Relaxed structures: P63mc PbI2(0001) [4H polytype] on C2/c CaAl4O7(11-1)

7 cells of PbI2(0001) on 2 of CaAl4O7(11-1), with [1-100] along [1-10]; the film is strained by +4.7% and −2.9% in the plane and −1.0% along its normal. The learned potential PET-MAD placed the film on the substrate, for up to three pairs of terminations. DFT then relaxed up to 6 Å on each side of the interface, with the rest of the substrate held and the rest of the film rigid, and the same atoms of each slab alone.

The interface (64 Al, 16 Ca, 56 I, 112 O and 28 Pb atoms), relaxed in r2SCAN+rVV10:
276
Lattice="7.7944 0 0 -2.9457 16.5136 0 0 0 60.48" pbc="T T F"
O 6.026 0.185 7.868
O 4.553 8.442 7.868
O 4.657 2.745 8.11
O 3.184 11.002 8.11
O 1.674 1.76 8.223
Al 2.997 2.747 8.232
O 0.202 10.016 8.223
Al 1.524 11.004 8.232
O 5.372 5.603 8.385
O 3.899 13.859 8.385
Al 5.573 7.266 8.487
Al 4.101 15.522 8.487
Al 5.597 1.502 8.887
Al 4.124 9.759 8.887
O 2.724 4.308 9.018
O 1.252 12.564 9.018
Al 1.361 5.25 9.5
O 1.58 6.902 9.512
Al -0.112 13.506 9.5
O 0.107 15.159 9.512
Al 0.794 1.302 9.634
O 7.06 2.226 9.644
Al 4.402 4.862 9.565
O -1.127 7.874 9.646
Al -0.678 9.559 9.634
O 5.587 10.482 9.644
Al 2.929 13.119 9.565
O -2.6 16.131 9.646
O 4.705 0.909 10.288
O 3.232 9.165 10.288
O 0.05 4.788 10.427
O -1.423 13.045 10.427
Al 2.745 7.548 10.613
Al 1.272 15.805 10.613
Al 6.768 3.491 10.834
O 5.044 3.791 10.777
O 3.957 6.208 10.789
Al 5.295 11.748 10.834
O 3.571 12.048 10.777
O 2.484 14.464 10.789
O 1.581 1.663 11.173
O 0.108 9.92 11.173
Ca -0.261 6.936 11.491
Ca -1.734 15.193 11.491
Ca 3.731 2.172 11.974
Ca 2.258 10.429 11.974
O 1.866 7.63 12.137
O 0.393 15.887 12.137
Al 4.371 5.55 12.434
Al 2.898 13.807 12.434
O 7.223 2.93 12.464
O 5.75 11.187 12.464
Al 0.689 1.679 12.7
O 6.109 5.432 12.684
Al -0.783 9.936 12.7
O 4.636 13.689 12.684
O 3.279 4.287 12.888
O 1.806 12.544 12.888
O 0.119 0.062 12.972
O -1.353 8.319 12.972
Al 6.933 4.234 13.672
O 4.054 6.855 13.708
Al 2.537 7.807 13.72
Al 5.46 12.491 13.672
O 2.581 15.112 13.708
Al 1.064 16.064 13.72
O 4.503 1.224 13.944
O 3.031 9.481 13.944
O 1.721 2.277 13.985
O 0.248 10.534 13.985
Al 2.214 3.951 14.209
O 0.697 4.902 14.221
Al 0.741 12.208 14.209
O -0.776 13.159 14.221
Al 5.613 7.524 14.257
Al 4.14 15.781 14.257
O 6.105 3.439 14.956
O 1.417 7.506 15.006
O 4.632 11.695 14.956
O -0.056 15.763 15.006
Al 5.523 1.829 15.225
Al 4.051 10.086 15.225
O 6.429 6.344 15.266
O 4.956 14.601 15.266
Al 0.374 6.202 15.43
Al -1.099 14.458 15.43
O 6.743 0.544 15.485
O 5.27 8.801 15.485
O 2.892 4.173 15.802
O 1.42 12.429 15.802
Ca 2.464 1.313 16.001
Ca 0.991 9.57 16.001
Ca 5.044 4.79 16.531
Ca 3.571 13.047 16.531
O 4.615 1.931 16.729
O 3.143 10.188 16.729
O 0.765 5.559 17.047
O -0.708 13.816 17.047
Al 5.661 8.159 17.101
Al 4.188 16.416 17.101
Al 1.985 4.274 17.306
O -0.394 8.016 17.265
Al 0.512 12.531 17.306
O -1.866 16.273 17.265
O 4.618 6.854 17.525
O 3.145 15.111 17.525
O 1.403 2.665 17.575
O -0.07 10.922 17.575
O 6.811 1.201 18.31
Al 5.294 2.153 18.322
Al 0.423 6.837 18.274
O 5.338 9.458 18.31
Al 3.821 10.409 18.322
Al -1.05 15.093 18.274
O 5.787 3.827 18.546
O 4.314 12.084 18.546
O 3.005 4.879 18.588
O 1.532 13.136 18.588
Al 3.498 6.554 18.812
O 1.981 7.505 18.823
Al 2.025 14.81 18.812
O 0.508 15.762 18.823
Al 0.575 1.87 18.86
Al -0.898 10.126 18.86
O 4.173 1.852 19.608
O -0.406 6.041 19.559
O 2.701 10.109 19.608
O -1.879 14.298 19.559
Al 6.807 4.432 19.827
Al 5.334 12.689 19.827
O 1.391 0.69 19.868
O -0.082 8.947 19.868
Al 3.131 0.547 20.033
Al 1.658 8.804 20.033
O 0.233 3.147 20.087
O -1.24 11.404 20.087
O 4.194 6.764 20.415
O 2.716 15.063 20.415
Ca 3.816 3.893 20.692
Ca 2.348 12.13 20.711
Ca 6.372 7.466 21.118
Ca 4.893 15.703 21.123
O 6.03 4.443 21.402
O 4.552 12.793 21.392
O 2.001 8.107 21.618
O 0.505 16.356 21.628
O 2.329 2.382 21.746
Al 0.636 2.651 21.738
O 0.877 10.638 21.747
Al -0.821 10.889 21.748
Al 3.262 6.878 21.908
Al 1.788 15.142 21.91
O 2.822 5.252 22.292
O 6.061 9.536 22.344
O 1.379 13.52 22.32
O 7.546 1.291 22.383
Al 3.137 1.225 22.728
Al 1.678 9.476 22.741
O 3.228 10.311 22.834
O 4.665 2.082 22.851
Al 6.738 4.849 22.956
O -0.542 6.496 22.953
Al 5.282 13.09 22.955
O 0.461 3.824 23.14
O -0.994 12.132 23.067
O 4.258 7.611 23.163
O -2.205 14.807 23.151
O 2.764 15.916 23.165
Al 6.069 1.105 23.274
Al 4.624 9.313 23.281
Al 2.034 4.675 23.737
Al 0.582 12.867 23.745
O 2.342 0.552 24.093
O 0.928 8.803 24.118
O 5.555 4.608 24.232
O 4.116 12.792 24.212
Al 4.734 3.078 24.391
Al 0.288 7.169 24.382
Al 3.285 11.274 24.386
Al -1.118 15.416 24.417
O 2.971 3.387 24.571
O 1.568 11.656 24.587
O 1.549 5.997 24.745
O 0.081 14.213 24.739
O 6.133 1.925 24.843
Ca 0.759 1.979 24.86
O 4.634 10.111 24.869
Ca 3.56 14.795 24.945
Ca 4.871 6.593 25.105
Ca -0.793 9.854 25.181
O -1.065 7.657 25.416
O -2.297 15.79 25.742
I 1.595 16.027 27.416
I 4.561 12.751 27.579
Pb -1.637 15.558 27.806
I 4.474 4.306 27.865
I 0.711 10.942 27.92
I 0.588 2.157 27.954
I 4.576 8.628 28.041
I 0.71 6.459 28.109
Pb 5.546 1.668 29.728
Pb 2.163 13.542 29.676
Pb 5.897 6.396 29.903
Pb 1.99 8.713 29.93
Pb 1.969 4.161 30.043
Pb -1.79 11.086 29.959
I 3.886 15.712 31.11
I -0.51 13.58 31.303
I 3.015 1.506 31.438
I 6.993 3.871 31.649
I 3.257 11.273 31.624
I 3.254 6.466 31.836
I -0.652 8.727 31.789
I 0.193 1.567 34.901
I 4.226 3.926 34.901
I 0.465 6.285 34.901
I 4.498 8.645 34.901
I 0.737 11.004 34.901
I 4.77 13.363 34.901
I 1.008 15.722 34.901
Pb 2.841 1.616 36.757
Pb 6.875 3.975 36.757
Pb 3.113 6.334 36.757
Pb -0.648 8.693 36.757
Pb 3.385 11.053 36.757
Pb -0.376 13.412 36.757
Pb 3.657 15.771 36.757
I 5.477 1.657 38.613
I 1.716 4.016 38.613
I 5.749 6.375 38.613
I 1.988 8.734 38.613
I -1.774 11.093 38.613
I 2.259 13.452 38.613
I -1.502 15.811 38.613
I 0.303 1.683 41.887
I 4.337 4.042 41.887
I 0.575 6.401 41.887
I 4.608 8.761 41.887
I 0.847 11.12 41.887
I 4.88 13.479 41.887
I 1.119 15.838 41.887
Pb 5.452 1.635 43.748
Pb 1.691 3.994 43.748
Pb 5.724 6.353 43.748
Pb 1.963 8.712 43.748
Pb -1.798 11.071 43.748
Pb 2.235 13.43 43.748
Pb -1.527 15.789 43.748
I 2.819 1.595 45.607
I 6.852 3.954 45.607
I 3.091 6.314 45.607
I -0.67 8.673 45.607
I 3.363 11.032 45.607
I -0.398 13.391 45.607
I 3.635 15.75 45.607
I 0.092 1.505 48.894
I 4.125 3.864 48.894
I 0.364 6.223 48.894
I 4.397 8.583 48.894
I 0.635 10.942 48.894
I 4.669 13.301 48.894
I 0.907 15.66 48.894
Pb 2.744 1.56 50.743
Pb 6.777 3.919 50.743
Pb 3.016 6.278 50.743
Pb -0.746 8.637 50.743
Pb 3.288 10.996 50.743
Pb -0.474 13.355 50.743
Pb 3.559 15.714 50.743
I 5.393 1.617 52.605
I 1.631 3.976 52.605
I 5.664 6.335 52.605
I 1.903 8.694 52.605
I -1.858 11.053 52.605
I 2.175 13.412 52.605
I -1.586 15.771 52.605

The strained slab of P63mc PbI2(0001) [4H polytype] alone (56 I and 28 Pb atoms), relaxed in r2SCAN+rVV10:
84
Lattice="7.7944 0 0 -2.9457 16.5136 0 0 0 38.4" pbc="T T F"
I 2.435 0.363 6.844
I 6.468 2.723 6.847
I 2.705 5.082 6.844
I -1.056 7.441 6.845
I 2.976 9.801 6.847
I -0.783 12.16 6.845
I 3.251 14.52 6.846
Pb 5.083 0.421 8.705
Pb 1.324 2.779 8.705
Pb 5.354 5.14 8.705
Pb 1.594 7.499 8.706
Pb 5.628 9.858 8.706
Pb 1.866 12.218 8.707
Pb -1.895 14.576 8.706
I -0.059 0.477 10.556
I 3.976 2.834 10.558
I 0.214 5.194 10.557
I 4.246 7.554 10.557
I 0.485 9.913 10.558
I 4.519 12.272 10.557
I 0.756 14.632 10.559
I 2.648 0.584 13.852
I 6.682 2.943 13.852
I 2.92 5.303 13.852
I -0.841 7.662 13.852
I 3.192 10.021 13.852
I -0.569 12.38 13.852
I 3.464 14.739 13.852
Pb 0 0.535 15.708
Pb 4.033 2.894 15.708
Pb 0.272 5.254 15.708
Pb 4.305 7.613 15.708
Pb 0.543 9.972 15.708
Pb 4.577 12.331 15.708
Pb 0.815 14.69 15.708
I 5.159 0.495 17.564
I 1.398 2.854 17.564
I 5.431 5.213 17.564
I 1.669 7.572 17.564
I 5.703 9.931 17.564
I 1.941 12.29 17.564
I -1.82 14.649 17.564
I 2.538 0.468 20.838
I 6.571 2.827 20.838
I 2.81 5.186 20.838
I -0.952 7.546 20.838
I 3.082 9.905 20.838
I -0.68 12.264 20.838
I 3.353 14.623 20.838
Pb 5.183 0.517 22.699
Pb 1.422 2.876 22.699
Pb 5.455 5.235 22.699
Pb 1.694 7.594 22.699
Pb 5.727 9.953 22.699
Pb 1.966 12.312 22.699
Pb -1.796 14.671 22.699
I 0.022 0.556 24.558
I 4.055 2.915 24.558
I 0.294 5.274 24.558
I 4.327 7.633 24.558
I 0.566 9.992 24.558
I 4.599 12.352 24.558
I 0.838 14.711 24.558
I 2.75 0.646 27.845
I 6.783 3.005 27.845
I 3.021 5.364 27.845
I -0.74 7.723 27.845
I 3.293 10.083 27.845
I -0.468 12.442 27.845
I 3.565 14.801 27.845
Pb 0.098 0.592 29.695
Pb 4.131 2.951 29.695
Pb 0.369 5.31 29.695
Pb 4.402 7.669 29.695
Pb 0.641 10.028 29.695
Pb 4.674 12.387 29.695
Pb 0.913 14.747 29.695
I 5.243 0.535 31.556
I 1.482 2.894 31.556
I 5.515 5.253 31.556
I 1.754 7.612 31.556
I 5.787 9.971 31.556
I 2.026 12.33 31.556
I -1.736 14.689 31.556

The interface (64 Al, 16 Ca, 56 I, 112 O and 28 Pb atoms), relaxed in r2SCAN+rVV10:
276
Lattice="7.7944 0 0 -2.9457 16.5136 0 0 0 57.6" pbc="T T F"
O 1.277 4.277 6.534
O -0.196 12.534 6.534
Ca 6.78 3.909 6.728
Ca 5.308 12.166 6.728
O 5.773 0.108 6.835
O 4.3 8.364 6.835
O 4.442 2.795 6.967
O 2.969 11.052 6.967
Al 2.629 3.073 7.05
Al 1.156 11.33 7.05
O 1.761 1.622 7.18
O 0.289 9.879 7.18
O 5.203 5.51 7.334
O 3.73 13.767 7.334
Al 5.303 7.218 7.541
Al 3.83 15.475 7.541
Al 5.264 1.45 7.803
Al 3.791 9.707 7.803
Al 1.33 5.114 8.105
Al -0.143 13.37 8.105
O 6.93 2.191 8.37
O 5.457 10.448 8.37
Al 0.748 1.224 8.485
O 2.729 4.112 8.546
O 1.564 6.747 8.515
O -1.252 7.814 8.533
Al -0.725 9.48 8.485
O 1.256 12.369 8.546
O 0.091 15.003 8.515
O -2.725 16.071 8.533
Al 4.316 4.798 8.687
Al 2.843 13.055 8.687
O -0.164 4.726 8.946
O -1.637 12.983 8.946
O 4.625 0.835 9.285
O 3.152 9.091 9.285
Al 2.687 7.456 9.593
Al 1.214 15.713 9.593
Al 6.808 3.41 9.73
O 5.104 3.694 9.746
Al 5.335 11.667 9.73
O 3.631 11.95 9.746
O 4.064 6.261 9.763
O 2.591 14.518 9.763
O 1.458 1.602 10.057
O -0.015 9.859 10.057
Ca -0.274 6.87 10.331
Ca -1.746 15.127 10.331
Ca 3.638 2.191 10.834
Ca 2.165 10.448 10.834
O 1.815 7.55 11.106
O 0.342 15.807 11.106
O -0.499 2.969 11.364
Al 4.383 5.557 11.42
O -1.972 11.226 11.364
Al 2.911 13.814 11.42
Al 0.701 1.672 11.636
O 6.117 5.414 11.594
Al -0.772 9.929 11.636
O 4.644 13.671 11.594
O 0.119 0.062 11.904
O 3.334 4.252 11.854
O -1.353 8.319 11.904
O 1.862 12.508 11.854
Al 6.933 4.234 12.603
O 4.054 6.855 12.64
Al 5.46 12.491 12.603
O 2.581 15.112 12.64
Al 2.537 7.807 12.651
Al 1.064 16.064 12.651
O 4.503 1.224 12.875
O 1.721 2.277 12.917
O 3.031 9.481 12.875
O 0.248 10.534 12.917
Al 2.214 3.951 13.141
Al 0.741 12.208 13.141
O 0.697 4.902 13.152
Al 5.613 7.524 13.189
O -0.776 13.159 13.152
Al 4.14 15.781 13.189
O 6.105 3.439 13.888
O 1.417 7.506 13.938
O 4.632 11.695 13.888
O -0.056 15.763 13.938
Al 5.523 1.829 14.156
O 6.429 6.344 14.198
Al 4.051 10.086 14.156
O 4.956 14.601 14.198
O 6.743 0.544 14.416
Al 0.374 6.202 14.362
O 5.27 8.801 14.416
Al -1.099 14.458 14.362
O 2.892 4.173 14.734
O 1.42 12.429 14.734
Ca 2.464 1.313 14.932
Ca 0.991 9.57 14.932
Ca 5.044 4.79 15.462
Ca 3.571 13.047 15.462
O 4.615 1.931 15.661
O 3.143 10.188 15.661
O 0.765 5.559 15.978
Al 5.661 8.159 16.032
O -0.708 13.816 15.978
Al 4.188 16.416 16.032
Al 1.985 4.274 16.238
O -0.394 8.016 16.197
Al 0.512 12.531 16.238
O -1.866 16.273 16.197
O 1.403 2.665 16.506
O 4.618 6.854 16.457
O -0.07 10.922 16.506
O 3.145 15.111 16.457
O 6.811 1.201 17.242
Al 0.423 6.837 17.206
O 5.338 9.458 17.242
Al -1.05 15.093 17.206
Al 5.294 2.153 17.254
Al 3.821 10.409 17.254
O 5.787 3.827 17.478
O 3.005 4.879 17.519
O 4.314 12.084 17.478
O 1.532 13.136 17.519
Al 3.498 6.554 17.743
Al 2.025 14.81 17.743
Al 0.575 1.87 17.791
O 1.981 7.505 17.755
Al -0.898 10.126 17.791
O 0.508 15.762 17.755
O 4.173 1.852 18.54
O -0.406 6.041 18.491
O 2.701 10.109 18.54
O -1.879 14.298 18.491
O 1.374 0.667 18.782
Al 6.815 4.446 18.762
O -0.097 8.923 18.777
Al 5.351 12.698 18.762
Al 3.111 0.547 18.962
O 0.206 3.134 19.033
Al 1.639 8.807 18.961
O -1.244 11.399 19.03
O 4.225 6.787 19.29
O 2.747 15.084 19.284
Ca 3.866 3.923 19.561
Ca 2.407 12.161 19.552
Ca 4.829 15.75 20.049
Ca 6.315 7.489 20.062
O 6.054 4.513 20.346
O 4.583 12.753 20.341
O 2.381 2.432 20.63
O 1.982 8.105 20.608
O 0.94 10.668 20.643
O 0.481 16.356 20.634
Al 0.676 2.7 20.676
Al -0.761 10.949 20.668
Al 3.345 6.905 20.796
Al 1.868 15.156 20.791
O 2.848 5.281 21.117
O 1.386 13.522 21.068
O -0.14 1.373 21.449
O -1.573 9.604 21.405
Al 3.184 1.341 21.68
Al 1.748 9.565 21.685
O 4.776 2.018 21.804
O 3.331 10.261 21.831
O -1.973 14.796 21.831
Al 6.747 4.887 21.925
O -0.513 6.551 21.888
O 4.447 7.614 21.894
Al 5.295 13.133 21.913
O 2.962 15.865 21.896
O 0.553 3.908 22.044
O -0.893 12.164 22.034
Al 6.155 0.987 22.271
Al 4.736 9.25 22.261
Al 2.205 4.649 22.59
Al 0.772 12.91 22.564
Al -0.692 15.428 22.733
Al 0.728 7.151 22.867
O 2.294 0.61 23.008
O 0.884 8.85 23.047
O 5.722 4.495 23.228
O 4.278 12.771 23.231
Al 4.857 3.037 23.318
Al 3.43 11.301 23.331
O 3.057 3.317 23.408
O 1.617 11.588 23.403
O 0.31 14.309 23.494
O 1.702 5.981 23.59
Ca 0.714 2.159 23.711
Ca -0.687 10.43 23.722
O 4.816 10.106 23.81
O 6.17 1.81 23.851
I 3.663 15.332 26.152
I 2.753 1.249 26.326
I -0.514 12.792 26.3
I 7.083 3.791 26.388
I -0.646 8.311 26.392
I 3.199 5.949 26.453
I 3.314 10.63 26.539
Pb 5.587 1.258 27.962
Pb 2.208 13.111 28.116
Pb -1.563 15.397 28.083
Pb 1.823 3.7 28.299
Pb 5.735 5.99 28.333
Pb 2.004 8.301 28.325
Pb -1.78 10.719 28.327
I 1.158 15.637 29.907
I 0.291 1.208 29.953
I 4.825 13.182 30.02
I 4.543 3.594 30.062
I 0.902 10.845 30.094
I 0.663 6.018 30.183
I 4.617 8.355 30.181
I 3.067 1.418 33.358
I 7.1 3.777 33.358
I 3.338 6.137 33.358
I -0.423 8.496 33.358
I 3.61 10.855 33.358
I -0.151 13.214 33.358
I 3.882 15.573 33.358
Pb 0.418 1.37 35.214
Pb 4.451 3.729 35.214
Pb 0.69 6.088 35.214
Pb 4.723 8.447 35.214
Pb 0.962 10.806 35.214
Pb 4.995 13.165 35.214
Pb 1.234 15.524 35.214
I 5.577 1.329 37.071
I 1.816 3.688 37.071
I 5.849 6.047 37.071
I 2.087 8.406 37.071
I -1.674 10.765 37.071
I 2.359 13.124 37.071
I -1.402 15.484 37.071
I 2.956 1.302 40.344
I 6.989 3.662 40.344
I 3.228 6.021 40.344
I -0.533 8.38 40.344
I 3.5 10.739 40.344
I -0.261 13.098 40.344
I 3.772 15.457 40.344
Pb 5.602 1.351 42.205
Pb 1.84 3.71 42.205
Pb 5.873 6.069 42.205
Pb 2.112 8.428 42.205
Pb -1.649 10.787 42.205
Pb 2.384 13.146 42.205
Pb -1.377 15.505 42.205
I 0.44 1.39 44.064
I 4.473 3.749 44.064
I 0.712 6.108 44.064
I 4.745 8.467 44.064
I 0.984 10.826 44.064
I 5.017 13.186 44.064
I 1.256 15.545 44.064
I 3.168 1.48 47.351
I -0.594 3.839 47.351
I 3.44 6.199 47.351
I -0.322 8.558 47.351
I 3.711 10.917 47.351
I -0.05 13.276 47.351
I 3.983 15.635 47.351
Pb 0.516 1.426 49.2
Pb 4.549 3.785 49.2
Pb 0.788 6.144 49.2
Pb 4.821 8.503 49.2
Pb 1.059 10.862 49.2
Pb 5.093 13.222 49.2
Pb 1.331 15.581 49.2
I 5.661 1.369 51.062
I 1.9 3.728 51.062
I 5.933 6.087 51.062
I 2.172 8.446 51.062
I -1.589 10.805 51.062
I 2.444 13.164 51.062
I -1.317 15.523 51.062

The interface (64 Al, 16 Ca, 56 I, 112 O and 28 Pb atoms), relaxed in r2SCAN+rVV10:
276
Lattice="7.7944 0 0 -2.9457 16.5136 0 0 0 57.6" pbc="T T F"
O -0.785 6.579 6.526
O -2.258 14.836 6.526
Ca 6.793 4.401 7.037
Ca 5.32 12.658 7.037
Ca 0.949 7.727 7.135
Ca -0.524 15.984 7.135
O 1.423 4.247 7.175
O -0.05 12.504 7.175
O 5.956 0.109 7.289
O 4.484 8.366 7.289
O 4.483 2.694 7.414
O 3.01 10.951 7.414
Al 5.707 7.156 7.588
Al 4.234 15.413 7.588
Al 2.758 3.06 7.65
Al 1.285 11.317 7.65
O 1.884 1.559 7.763
O 0.411 9.816 7.763
O 5.058 5.545 7.945
O 3.586 13.801 7.945
Al 5.45 1.45 8.268
Al 3.977 9.706 8.268
Al 1.427 4.997 8.782
Al -0.045 13.254 8.782
O 7.008 2.256 8.926
O 1.77 6.695 8.935
O -1.093 7.832 8.935
O 5.536 10.513 8.926
O 0.297 14.952 8.935
O -2.566 16.089 8.935
Al 0.734 1.274 9.061
Al -0.739 9.531 9.061
O 2.811 3.996 9.226
O 1.338 12.253 9.226
Al 4.334 4.877 9.332
Al 2.861 13.134 9.332
O 4.642 0.852 9.707
O -0.057 4.803 9.651
O 3.169 9.109 9.707
O -1.529 13.06 9.651
Al 2.773 7.487 10.142
Al 1.3 15.744 10.142
Al 6.846 3.452 10.296
O 5.152 3.726 10.321
Al 5.373 11.709 10.296
O 3.679 11.983 10.321
O 4.04 6.265 10.429
O 2.567 14.522 10.429
O 1.454 1.611 10.628
O -0.018 9.867 10.628
Ca -0.333 6.915 10.897
Ca -1.806 15.172 10.897
Ca 3.673 2.213 11.342
Ca 2.2 10.47 11.342
O 1.837 7.599 11.629
O 0.364 15.856 11.629
O -0.519 2.957 11.953
Al 4.377 5.556 12.008
O -1.992 11.213 11.953
Al 2.904 13.813 12.008
Al 0.701 1.672 12.213
O 6.117 5.414 12.172
Al -0.772 9.929 12.213
O 4.644 13.671 12.172
O 3.334 4.252 12.432
O 1.862 12.508 12.432
O 0.119 0.062 12.482
O -1.353 8.319 12.482
Al 6.933 4.234 13.181
O 4.054 6.855 13.217
Al 2.537 7.807 13.229
Al 5.46 12.491 13.181
O 2.581 15.112 13.217
Al 1.064 16.064 13.229
O 4.503 1.224 13.453
O 1.721 2.277 13.494
O 3.031 9.481 13.453
O 0.248 10.534 13.494
Al 2.214 3.951 13.718
O 0.697 4.902 13.73
Al 0.741 12.208 13.718
O -0.776 13.159 13.73
Al 5.613 7.524 13.766
Al 4.14 15.781 13.766
O 6.105 3.439 14.466
O 1.417 7.506 14.515
O 4.632 11.695 14.466
O -0.056 15.763 14.515
Al 5.523 1.829 14.734
Al 4.051 10.086 14.734
O 6.429 6.344 14.775
O 4.956 14.601 14.775
Al 0.374 6.202 14.94
Al -1.099 14.458 14.94
O 6.743 0.544 14.994
O 5.27 8.801 14.994
O 2.892 4.173 15.312
O 1.42 12.429 15.312
Ca 2.464 1.313 15.51
Ca 0.991 9.57 15.51
Ca 5.044 4.79 16.04
Ca 3.571 13.047 16.04
O 4.615 1.931 16.238
O 3.143 10.188 16.238
O 0.765 5.559 16.556
Al 5.661 8.159 16.61
O -0.708 13.816 16.556
Al 4.188 16.416 16.61
Al 1.985 4.274 16.816
O -0.394 8.016 16.775
Al 0.512 12.531 16.816
O -1.866 16.273 16.775
O 4.618 6.854 17.035
O 3.145 15.111 17.035
O 1.403 2.665 17.084
O -0.07 10.922 17.084
O 6.811 1.201 17.82
Al 5.294 2.153 17.831
Al 0.423 6.837 17.783
O 5.338 9.458 17.82
Al 3.821 10.409 17.831
Al -1.05 15.093 17.783
O 5.787 3.827 18.055
O 3.005 4.879 18.097
O 4.314 12.084 18.055
O 1.532 13.136 18.097
Al 3.498 6.554 18.321
O 1.981 7.505 18.332
Al 2.025 14.81 18.321
O 0.508 15.762 18.332
Al 0.575 1.87 18.369
Al -0.898 10.126 18.369
O -1.978 14.342 19.019
O -0.449 6.08 19.057
O 2.74 10.08 19.126
O 4.26 1.772 19.189
Al 6.821 4.455 19.332
Al 5.375 12.701 19.308
O 1.403 0.716 19.393
O -0.08 8.945 19.355
O 0.303 3.219 19.548
Al 1.653 8.808 19.541
O -1.138 11.476 19.545
Al 3.14 0.506 19.646
O 4.203 6.806 19.883
Ca 2.413 12.177 19.988
O 2.555 14.787 19.993
Ca 3.816 3.945 20.101
Ca 4.625 15.798 20.442
Ca 6.308 7.518 20.591
O 5.967 4.504 20.869
O 4.574 12.639 20.862
Al 0.731 2.689 21.197
O 2.04 8.167 21.16
Al -0.725 10.992 21.212
O 0.46 16.13 21.174
O 2.477 2.44 21.313
O 0.966 10.648 21.279
Al 3.312 6.915 21.396
O 7.36 1.462 21.569
O 2.824 5.301 21.702
O 5.993 9.737 21.693
Al 1.802 14.915 21.668
O 2.006 13.073 22.054
O -2.028 14.894 22.116
Al 1.647 9.466 22.344
Al 5.369 13.23 22.324
O 0.479 3.968 22.419
Al 6.732 4.919 22.403
O -0.6 6.607 22.424
O -0.841 12.354 22.365
O 3.05 15.825 22.431
O 4.367 7.7 22.517
Al 4.606 9.355 22.55
Al 6.104 0.965 22.564
Al -0.646 15.778 22.6
O 3.193 10.344 22.74
Al 2.99 1.97 22.907
Al 1.95 4.76 23.1
O 4.813 1.928 23.2
Al 2.977 12.071 23.241
Al 0.58 12.968 23.195
O 0.551 14.684 23.23
O 2.049 0.699 23.476
O 0.756 8.856 23.648
Al 0.367 7.204 23.725
O 4.467 12.704 23.681
O 5.771 4.637 23.786
O 2.989 3.489 23.878
Al 4.725 3.435 24.221
O 1.506 6.024 24.156
O 1.586 12.089 24.352
I 3.227 9.319 26.078
I -1.27 12.217 26.111
I 3.281 14.958 26.131
I -1.02 7.254 26.277
I 6.147 2.568 26.37
I 2.4 0.466 26.59
I 2.862 5.015 26.742
Pb 1.789 12.116 26.655
Pb 5.634 9.917 28.21
Pb 1.601 7.561 28.254
Pb -2.012 14.545 28.274
Pb 4.925 0.13 28.419
Pb 1.408 2.782 28.521
Pb 5.412 5.111 28.478
I 0.591 10.122 29.723
I 4.274 12.184 29.78
I 0.711 14.215 29.829
I 4.288 7.581 30.084
I 7.716 0.42 30.185
I 3.95 2.814 30.25
I 0.333 5.33 30.249
I 2.64 0.569 33.364
I 6.673 2.928 33.364
I 2.911 5.287 33.364
I -0.85 7.646 33.364
I 3.183 10.005 33.364
I -0.578 12.364 33.364
I 3.455 14.723 33.364
Pb -0.009 0.52 35.22
Pb 4.024 2.879 35.22
Pb 0.263 5.238 35.22
Pb 4.296 7.597 35.22
Pb 0.535 9.956 35.22
Pb 4.568 12.315 35.22
Pb 0.807 14.674 35.22
I 5.15 0.479 37.077
I 1.389 2.838 37.077
I 5.422 5.197 37.077
I 1.66 7.556 37.077
I 5.694 9.915 37.077
I 1.932 12.275 37.077
I -1.829 14.634 37.077
I 2.529 0.453 40.35
I 6.562 2.812 40.35
I 2.801 5.171 40.35
I -0.961 7.53 40.35
I 3.073 9.889 40.35
I -0.689 12.248 40.35
I 3.345 14.607 40.35
Pb 5.174 0.501 42.211
Pb 1.413 2.86 42.211
Pb 5.446 5.219 42.211
Pb 1.685 7.578 42.211
Pb 5.718 9.938 42.211
Pb 1.957 12.297 42.211
Pb -1.804 14.656 42.211
I 0.013 0.54 44.07
I 4.046 2.899 44.07
I 0.285 5.259 44.07
I 4.318 7.618 44.07
I 0.557 9.977 44.07
I 4.59 12.336 44.07
I 0.829 14.695 44.07
I 2.741 0.63 47.357
I 6.774 2.99 47.357
I 3.012 5.349 47.357
I -0.749 7.708 47.357
I 3.284 10.067 47.357
I -0.477 12.426 47.357
I 3.556 14.785 47.357
Pb 0.089 0.576 49.206
Pb 4.122 2.935 49.206
Pb 0.36 5.294 49.206
Pb 4.394 7.654 49.206
Pb 0.632 10.013 49.206
Pb 4.665 12.372 49.206
Pb 0.904 14.731 49.206
I 5.234 0.519 51.068
I 1.473 2.878 51.068
I 5.506 5.237 51.068
I 1.745 7.596 51.068
I 5.778 9.955 51.068
I 2.017 12.314 51.068
I -1.745 14.674 51.068
